Relaxed crystal structures

RbSn4O8 (I4/m), relaxed in r2SCAN:
{"group": "I4/m", "cell": {"a": 10.734, "c": 3.264}, "sites": [["Rb", "2a", 0, 0, 0], ["Sn", "8h", 0.1506, 0.3357, 0], ["O", "8h", 0.0418, 0.6655, 0], ["O", "8h", 0.2945, 0.6555, 0]]}

Sc5O2 (C2/m), relaxed in r2SCAN:
{"group": "C2/m", "cell": {"a": 10.661, "b": 4.436, "c": 7.681, "beta": 139.68}, "sites": [["Sc", "2a", 0, 0, 0], ["Sc", "4i", 0.3897, 0, 0.2153], ["Sc", "4i", 0.2109, 0, 0.5942], ["O", "4i", 0.2977, 0, 0.4001]]}
